Relaxed surfaces of Mg5Li6Cu4Ni14Bi16 (R-3m)

Miller indices refer to the conventional cell with roughly a = 8.6 Å, c = 41.7 Å. A slab's termination, or an adsorbate's site, needn't be the most stable one. Unless it was free, the lattice is the bulk crystal's, which may come from another functional.

A (0001) slab (32 Bi, 8 Cu, 12 Li, 10 Mg and 28 Ni atoms), relaxed in RPBE:
90
Lattice="8.7492 0 0 0 15.154 0 0 0 28.6786" pbc="T T F"
Mg 0 0.03 7.438
Ni 0 5.179 8.541
Ni 4.375 12.473 8.528
Bi 0 2.631 8.729
Bi 2.213 13.819 8.739
Bi 6.537 13.819 8.739
Bi 2.258 6.419 8.771
Bi 6.491 6.419 8.771
Bi 4.375 9.904 8.777
Bi 4.375 2.541 9.257
Bi 0 10.078 9.266
Ni 2.059 3.942 9.867
Ni 6.69 3.942 9.867
Ni 0 7.4 9.906
Ni 2.374 11.383 9.88
Ni 6.375 11.383 9.88
Ni 4.375 14.966 9.86
Li 2.013 1.173 10.485
Li 6.736 1.173 10.485
Li 0 12.788 10.541
Li 4.375 5.23 10.563
Li 2.302 8.76 10.639
Li 6.447 8.76 10.639
Cu 0 5.062 10.893
Cu 4.375 12.611 10.89
Ni 0 2.693 11.583
Ni 2.048 6.228 11.577
Ni 6.701 6.228 11.577
Ni 4.375 10.254 11.566
Ni 2.329 13.814 11.567
Ni 6.42 13.814 11.567
Bi 0 0.006 12.39
Bi 4.375 0.226 12.423
Bi 2.376 3.672 12.436
Bi 6.373 3.672 12.436
Bi 4.375 7.567 12.413
Bi 0 7.777 12.483
Bi 2.001 11.269 12.455
Bi 6.748 11.269 12.455
Cu 0 5.043 13.344
Cu 4.375 12.634 13.333
Mg 0 2.526 14.339
Mg 4.375 2.526 14.339
Mg 0 10.103 14.339
Mg 4.375 10.103 14.339
Mg 2.198 13.92 14.327
Mg 6.551 13.92 14.327
Mg 2.198 6.286 14.351
Mg 6.551 6.286 14.351
Cu 0 0.008 15.334
Cu 4.375 7.571 15.345
Bi 2.376 1.379 16.243
Bi 6.373 1.379 16.243
Bi 2.001 8.936 16.223
Bi 6.748 8.936 16.223
Bi 0 12.429 16.196
Bi 4.375 4.826 16.255
Bi 0 5.045 16.288
Bi 4.375 12.638 16.266
Ni 0 2.358 17.095
Ni 2.329 6.392 17.111
Ni 6.42 6.392 17.111
Ni 4.375 9.951 17.112
Ni 2.048 13.977 17.101
Ni 6.701 13.977 17.101
Cu 4.375 7.594 17.788
Cu 0 15.143 17.785
Li 2.302 11.445 18.04
Li 6.447 11.445 18.04
Li 0 7.417 18.138
Li 4.375 14.975 18.116
Li 2.013 3.878 18.193
Li 6.736 3.878 18.193
Ni 2.059 1.109 18.811
Ni 6.69 1.109 18.811
Ni 4.375 5.24 18.819
Ni 2.374 8.823 18.798
Ni 6.375 8.823 18.798
Ni 0 12.806 18.773
Bi 4.375 2.51 19.422
Bi 0 10.128 19.412
Bi 0 2.42 19.949
Bi 2.213 6.386 19.94
Bi 6.537 6.386 19.94
Bi 4.375 10.302 19.902
Bi 2.258 13.786 19.908
Bi 6.491 13.786 19.908
Ni 0 15.027 20.138
Ni 4.375 7.732 20.151
Mg 0 5.022 21.241

A (0001) slab with H added as an adsorbate (32 Bi, 8 Cu, 1 H, 12 Li, 10 Mg and 28 Ni atoms), relaxed in RPBE with the first 67 atoms held:
91
Lattice="8.7492 0 0 0 15.154 0 0 0 28.6786" pbc="T T F"
Mg 0 0.03 6.188
Ni 0 5.179 7.291
Ni 4.375 12.473 7.278
Bi 0 2.631 7.479
Bi 2.258 6.419 7.521
Bi 6.491 6.419 7.521
Bi 4.375 9.904 7.527
Bi 2.213 13.819 7.489
Bi 6.537 13.819 7.489
Bi 4.375 2.541 8.007
Bi 0 10.078 8.016
Ni 2.059 3.942 8.617
Ni 6.69 3.942 8.617
Ni 2.374 11.383 8.63
Ni 6.375 11.383 8.63
Ni 4.375 14.966 8.61
Ni 0 7.4 8.656
Li 2.013 1.173 9.235
Li 6.736 1.173 9.235
Li 4.375 5.23 9.313
Li 0 12.788 9.291
Li 2.302 8.76 9.389
Li 6.447 8.76 9.389
Cu 0 5.062 9.643
Cu 4.375 12.611 9.64
Ni 0 2.693 10.333
Ni 2.048 6.228 10.327
Ni 6.701 6.228 10.327
Ni 4.375 10.254 10.316
Ni 2.329 13.814 10.317
Ni 6.42 13.814 10.317
Bi 0 0.006 11.14
Bi 4.375 0.226 11.173
Bi 2.376 3.672 11.186
Bi 6.373 3.672 11.186
Bi 4.375 7.567 11.163
Bi 0 7.777 11.233
Bi 2.001 11.269 11.205
Bi 6.748 11.269 11.205
Cu 0 5.043 12.094
Cu 4.375 12.634 12.083
Mg 0 2.526 13.089
Mg 4.375 2.526 13.089
Mg 2.198 6.286 13.101
Mg 6.551 6.286 13.101
Mg 0 10.103 13.089
Mg 4.375 10.103 13.089
Mg 2.198 13.92 13.077
Mg 6.551 13.92 13.077
Cu 0 0.008 14.084
Cu 4.375 7.571 14.095
Bi 0 12.429 14.946
Bi 2.376 1.379 14.993
Bi 6.373 1.379 14.993
Bi 4.375 4.826 15.005
Bi 0 5.045 15.038
Bi 2.001 8.936 14.973
Bi 6.748 8.936 14.973
Bi 4.375 12.638 15.016
Ni 0 2.358 15.845
Ni 2.329 6.392 15.861
Ni 6.42 6.392 15.861
Ni 4.375 9.951 15.862
Ni 2.048 13.977 15.851
Ni 6.701 13.977 15.851
Cu 4.375 7.594 16.538
Cu 0 15.143 16.535
Li 4.375 15.088 16.683
Li 2.28 11.439 16.785
Li 6.469 11.439 16.785
Li 2.002 3.876 16.949
Li 6.747 3.876 16.949
Li 0 7.399 16.885
Ni 2.368 8.81 17.55
Ni 6.382 8.81 17.55
Ni 2.055 1.113 17.565
Ni 6.695 1.113 17.565
Ni 4.375 5.241 17.566
Ni 0 12.804 17.578
Bi 4.375 2.514 18.18
Bi 0 10.084 18.154
Bi 4.375 10.307 18.624
Bi 2.44 13.847 18.585
Bi 6.309 13.847 18.585
Bi 0 2.356 18.726
Bi 2.222 6.379 18.692
Bi 6.527 6.379 18.692
Ni 4.375 7.741 18.908
Ni 0 14.916 18.899
H 0 13.325 19.174
Mg 0 4.993 19.918

A (0001) slab with H added as an adsorbate (32 Bi, 8 Cu, 1 H, 12 Li, 10 Mg and 28 Ni atoms), relaxed in RPBE with the first 67 atoms held:
91
Lattice="8.7492 0 0 0 15.154 0 0 0 28.6786" pbc="T T F"
Mg 0 0.03 6.188
Ni 0 5.179 7.291
Ni 4.375 12.473 7.278
Bi 0 2.631 7.479
Bi 2.258 6.419 7.521
Bi 6.491 6.419 7.521
Bi 4.375 9.904 7.527
Bi 2.213 13.819 7.489
Bi 6.537 13.819 7.489
Bi 4.375 2.541 8.007
Bi 0 10.078 8.016
Ni 2.059 3.942 8.617
Ni 6.69 3.942 8.617
Ni 2.374 11.383 8.63
Ni 6.375 11.383 8.63
Ni 4.375 14.966 8.61
Ni 0 7.4 8.656
Li 2.013 1.173 9.235
Li 6.736 1.173 9.235
Li 4.375 5.23 9.313
Li 0 12.788 9.291
Li 2.302 8.76 9.389
Li 6.447 8.76 9.389
Cu 0 5.062 9.643
Cu 4.375 12.611 9.64
Ni 0 2.693 10.333
Ni 2.048 6.228 10.327
Ni 6.701 6.228 10.327
Ni 4.375 10.254 10.316
Ni 2.329 13.814 10.317
Ni 6.42 13.814 10.317
Bi 0 0.006 11.14
Bi 4.375 0.226 11.173
Bi 2.376 3.672 11.186
Bi 6.373 3.672 11.186
Bi 4.375 7.567 11.163
Bi 0 7.777 11.233
Bi 2.001 11.269 11.205
Bi 6.748 11.269 11.205
Cu 0 5.043 12.094
Cu 4.375 12.634 12.083
Mg 0 2.526 13.089
Mg 4.375 2.526 13.089
Mg 2.198 6.286 13.101
Mg 6.551 6.286 13.101
Mg 0 10.103 13.089
Mg 4.375 10.103 13.089
Mg 2.198 13.92 13.077
Mg 6.551 13.92 13.077
Cu 0 0.008 14.084
Cu 4.375 7.571 14.095
Bi 0 12.429 14.946
Bi 2.376 1.379 14.993
Bi 6.373 1.379 14.993
Bi 4.375 4.826 15.005
Bi 0 5.045 15.038
Bi 2.001 8.936 14.973
Bi 6.748 8.936 14.973
Bi 4.375 12.638 15.016
Ni 0 2.358 15.845
Ni 2.329 6.392 15.861
Ni 6.42 6.392 15.861
Ni 4.375 9.951 15.862
Ni 2.048 13.977 15.851
Ni 6.701 13.977 15.851
Cu 4.375 7.594 16.538
Cu 0 15.143 16.535
Li 2.294 11.439 16.772
Li 6.455 11.439 16.772
Li 4.375 14.999 16.829
Li 2.027 3.883 16.924
Li 6.723 3.883 16.924
Li 0 7.416 16.887
Ni 2.061 1.106 17.546
Ni 6.689 1.107 17.546
Ni 2.373 8.823 17.549
Ni 6.376 8.823 17.549
Ni 0 12.812 17.506
Ni 4.375 5.247 17.569
Bi 0 10.133 18.147
Bi 4.375 2.509 18.157
Bi 4.375 10.311 18.635
Bi 0.001 2.404 18.685
Bi 2.217 6.389 18.69
Bi 6.533 6.389 18.69
Bi 2.257 13.798 18.653
Bi 6.494 13.798 18.654
Ni 4.375 7.745 18.902
Ni 0.001 15.017 18.941
Mg 0 5.023 19.962
H 0 14.983 20.428
